Relaxed structures from a DFT study of NH3 adsorbed on Ru(0001) precovered with 7.9 O per nm²

They can include metastable forms and reference structures, such as a clean host or a free molecule. Learned potentials proposed many of the starting structures, and made any amorphous part.

A slab (H3NO8Ru64), relaxed in rev-vdW-DF2 with the first 32 atoms held:
76
Lattice="10.8425 0 0 -5.4212 9.3898 0 0 0 22.5" pbc="T T F"
Ru 0 1.565 6
Ru 2.711 1.565 6
Ru 5.421 1.565 6
Ru 8.132 1.565 6
Ru -1.355 3.912 6
Ru 1.355 3.912 6
Ru 4.066 3.912 6
Ru 6.777 3.912 6
Ru -2.711 6.26 6
Ru 0 6.26 6
Ru 2.711 6.26 6
Ru 5.421 6.26 6
Ru -4.066 8.607 6
Ru -1.355 8.607 6
Ru 1.355 8.607 6
Ru 4.066 8.607 6
Ru 1.355 0.783 8.138
Ru 4.066 0.783 8.138
Ru 6.777 0.783 8.138
Ru 9.487 0.783 8.138
Ru 0 3.13 8.138
Ru 2.711 3.13 8.138
Ru 5.421 3.13 8.138
Ru 8.132 3.13 8.138
Ru -1.355 5.477 8.138
Ru 1.355 5.477 8.138
Ru 4.066 5.477 8.138
Ru 6.777 5.477 8.138
Ru -2.711 7.825 8.138
Ru 0 7.825 8.138
Ru 2.711 7.825 8.138
Ru 5.421 7.825 8.138
Ru 8.127 1.552 10.248
Ru 2.714 6.244 10.249
Ru -4.072 8.615 10.25
Ru 5.432 1.548 10.256
Ru 0.009 1.55 10.28
Ru 2.712 1.559 10.254
Ru -1.362 3.931 10.278
Ru 1.362 3.938 10.271
Ru 4.055 3.933 10.291
Ru 6.786 3.92 10.292
Ru -2.705 6.25 10.259
Ru 5.42 6.249 10.261
Ru 0.004 6.254 10.252
Ru -1.368 8.624 10.329
Ru 1.347 8.633 10.304
Ru 4.075 8.611 10.284
Ru 0.013 3.145 12.343
Ru 2.691 3.175 12.345
Ru 1.307 0.777 12.41
Ru 9.519 0.759 12.359
Ru 5.425 3.182 12.364
Ru 8.161 3.165 12.354
Ru -1.379 5.45 12.403
Ru 4.057 5.429 12.432
Ru 6.797 5.408 12.441
Ru 1.387 5.456 12.407
Ru -0.011 7.875 12.383
Ru 2.719 7.861 12.36
Ru 5.412 7.887 12.438
Ru 6.788 0.732 12.461
Ru 4.104 0.768 12.451
Ru -2.708 7.854 12.456
O 8.248 1.609 13.624
O 2.669 1.667 13.614
O 5.451 1.661 13.644
O 5.412 6.225 13.624
O 0.007 6.281 13.601
O 2.717 6.328 13.636
O -2.691 6.217 13.669
O -4.085 8.655 13.708
N 0.013 3.13 14.529
H -0.814 2.628 14.874
H 0.854 2.658 14.883
H -0.009 4.087 14.901

A slab (H3NO8Ru64), relaxed in rev-vdW-DF2 with the first 32 atoms held:
76
Lattice="10.8425 0 0 -5.4212 9.3898 0 0 0 22.5" pbc="T T F"
Ru 0 1.565 6
Ru 2.711 1.565 6
Ru 5.421 1.565 6
Ru 8.132 1.565 6
Ru -1.355 3.912 6
Ru 1.355 3.912 6
Ru 4.066 3.912 6
Ru 6.777 3.912 6
Ru -2.711 6.26 6
Ru 0 6.26 6
Ru 2.711 6.26 6
Ru 5.421 6.26 6
Ru -4.066 8.607 6
Ru -1.355 8.607 6
Ru 1.355 8.607 6
Ru 4.066 8.607 6
Ru 1.355 0.783 8.138
Ru 4.066 0.783 8.138
Ru 6.777 0.783 8.138
Ru 9.487 0.783 8.138
Ru 0 3.13 8.138
Ru 2.711 3.13 8.138
Ru 5.421 3.13 8.138
Ru 8.132 3.13 8.138
Ru -1.355 5.477 8.138
Ru 1.355 5.477 8.138
Ru 4.066 5.477 8.138
Ru 6.777 5.477 8.138
Ru -2.711 7.825 8.138
Ru 0 7.825 8.138
Ru 2.711 7.825 8.138
Ru 5.421 7.825 8.138
Ru 8.135 1.553 10.247
Ru 2.715 6.248 10.249
Ru -0.005 1.545 10.276
Ru 2.725 1.56 10.256
Ru 5.416 1.552 10.27
Ru -1.366 3.923 10.278
Ru 1.365 3.932 10.275
Ru 4.054 3.938 10.28
Ru 6.779 3.93 10.291
Ru -2.715 6.25 10.254
Ru 5.422 6.242 10.252
Ru 0.007 6.256 10.258
Ru -4.06 8.611 10.298
Ru -1.354 8.622 10.272
Ru 1.338 8.628 10.326
Ru 4.07 8.625 10.284
Ru 0.002 3.151 12.339
Ru 2.69 3.172 12.343
Ru 8.151 3.167 12.348
Ru 9.562 0.726 12.385
Ru 1.271 0.758 12.379
Ru 6.81 0.767 12.447
Ru 5.419 3.188 12.361
Ru -1.376 5.428 12.41
Ru 1.385 5.448 12.4
Ru 4.059 5.437 12.437
Ru 6.788 5.429 12.426
Ru -2.707 7.849 12.444
Ru 0.002 7.857 12.448
Ru 2.695 7.867 12.371
Ru 5.433 7.918 12.384
Ru 4.068 0.783 12.491
O 8.269 1.61 13.612
O 2.556 1.653 13.615
O 5.474 1.701 13.64
O 0.022 6.18 13.629
O 2.719 6.326 13.632
O 5.426 6.334 13.595
O -2.728 6.21 13.659
O -1.355 8.604 13.716
N -0.014 3.16 14.526
H -0.845 2.671 14.879
H 0.823 2.686 14.884
H -0.024 4.123 14.883

A slab (H3NO8Ru64), relaxed in rev-vdW-DF2 with the first 32 atoms held:
76
Lattice="10.8425 0 0 -5.4212 9.3898 0 0 0 22.5" pbc="T T F"
Ru 0 1.565 6
Ru 2.711 1.565 6
Ru 5.421 1.565 6
Ru 8.132 1.565 6
Ru -1.355 3.912 6
Ru 1.355 3.912 6
Ru 4.066 3.912 6
Ru 6.777 3.912 6
Ru -2.711 6.26 6
Ru 0 6.26 6
Ru 2.711 6.26 6
Ru 5.421 6.26 6
Ru -4.066 8.607 6
Ru -1.355 8.607 6
Ru 1.355 8.607 6
Ru 4.066 8.607 6
Ru 1.355 0.783 8.138
Ru 4.066 0.783 8.138
Ru 6.777 0.783 8.138
Ru 9.487 0.783 8.138
Ru 0 3.13 8.138
Ru 2.711 3.13 8.138
Ru 5.421 3.13 8.138
Ru 8.132 3.13 8.138
Ru -1.355 5.477 8.138
Ru 1.355 5.477 8.138
Ru 4.066 5.477 8.138
Ru 6.777 5.477 8.138
Ru -2.711 7.825 8.138
Ru 0 7.825 8.138
Ru 2.711 7.825 8.138
Ru 5.421 7.825 8.138
Ru 5.426 1.552 10.248
Ru 0.005 1.548 10.259
Ru 2.709 1.551 10.253
Ru 8.137 1.551 10.254
Ru -1.362 3.927 10.282
Ru 1.357 3.925 10.28
Ru 4.065 3.941 10.285
Ru 6.771 3.94 10.285
Ru -2.711 6.245 10.255
Ru 2.714 6.245 10.255
Ru 5.425 6.248 10.258
Ru 0.003 6.252 10.268
Ru -4.066 8.634 10.289
Ru -1.345 8.609 10.312
Ru 1.338 8.615 10.313
Ru 4.06 8.634 10.289
Ru -0.002 3.191 12.35
Ru 1.372 0.739 12.443
Ru 9.478 0.739 12.44
Ru 4.041 0.775 12.398
Ru 6.806 0.775 12.4
Ru 2.711 3.182 12.364
Ru 5.419 3.206 12.353
Ru 8.129 3.184 12.365
Ru -1.401 5.418 12.415
Ru 1.409 5.416 12.414
Ru 4.042 5.443 12.446
Ru 6.808 5.441 12.444
Ru -2.721 7.876 12.367
Ru 2.716 7.878 12.366
Ru 5.42 7.887 12.358
Ru -0.002 7.915 12.526
O 0.003 1.639 13.596
O 2.715 1.637 13.636
O 5.424 1.641 13.589
O 8.136 1.639 13.634
O 0.006 6.148 13.569
O 5.426 6.325 13.596
O -2.699 6.363 13.655
O 2.709 6.366 13.655
N -0.001 8.412 14.666
H 5.418 0.027 14.88
H -0.829 7.969 15.08
H 0.83 7.973 15.078

A slab (H3NO8Ru64), relaxed in rev-vdW-DF2 with the first 32 atoms held:
76
Lattice="10.8425 0 0 -5.4212 9.3898 0 0 0 22.5" pbc="T T F"
Ru 0 1.565 6
Ru 2.711 1.565 6
Ru 5.421 1.565 6
Ru 8.132 1.565 6
Ru -1.355 3.912 6
Ru 1.355 3.912 6
Ru 4.066 3.912 6
Ru 6.777 3.912 6
Ru -2.711 6.26 6
Ru 0 6.26 6
Ru 2.711 6.26 6
Ru 5.421 6.26 6
Ru -4.066 8.607 6
Ru -1.355 8.607 6
Ru 1.355 8.607 6
Ru 4.066 8.607 6
Ru 1.355 0.783 8.138
Ru 4.066 0.783 8.138
Ru 6.777 0.783 8.138
Ru 9.487 0.783 8.138
Ru 0 3.13 8.138
Ru 2.711 3.13 8.138
Ru 5.421 3.13 8.138
Ru 8.132 3.13 8.138
Ru -1.355 5.477 8.138
Ru 1.355 5.477 8.138
Ru 4.066 5.477 8.138
Ru 6.777 5.477 8.138
Ru -2.711 7.825 8.138
Ru 0 7.825 8.138
Ru 2.711 7.825 8.138
Ru 5.421 7.825 8.138
Ru 4.051 3.91 10.25
Ru -2.699 6.241 10.248
Ru 0 6.252 10.246
Ru 4.076 8.623 10.236
Ru -0.002 1.548 10.28
Ru 2.714 1.558 10.254
Ru 5.418 1.556 10.258
Ru 8.139 1.561 10.252
Ru -1.366 3.933 10.28
Ru 1.367 3.92 10.281
Ru 6.771 3.919 10.319
Ru 2.719 6.248 10.284
Ru 5.427 6.258 10.259
Ru -4.083 8.61 10.284
Ru -1.343 8.614 10.304
Ru 1.348 8.623 10.29
Ru -0.002 3.131 12.344
Ru 1.336 0.751 12.352
Ru 6.73 0.772 12.427
Ru 9.53 0.775 12.41
Ru 2.668 3.178 12.431
Ru 8.138 3.178 12.359
Ru -1.385 5.449 12.425
Ru 4.016 5.439 12.407
Ru 6.825 5.449 12.427
Ru 1.409 5.481 12.356
Ru 2.701 7.827 12.354
Ru -2.718 7.856 12.362
Ru 0.049 7.863 12.379
Ru 5.408 7.884 12.416
Ru 4.063 0.702 12.465
Ru 5.414 3.146 12.459
O 2.585 1.527 13.643
O 8.177 1.661 13.61
O 0.086 6.257 13.6
O 5.423 6.262 13.588
O 5.416 1.529 13.689
O 4.019 3.929 13.704
O -2.689 6.353 13.662
O 3.989 8.586 13.666
N 0.002 3.122 14.531
H -0.834 2.642 14.885
H 0.834 2.631 14.881
H 0.009 4.08 14.899
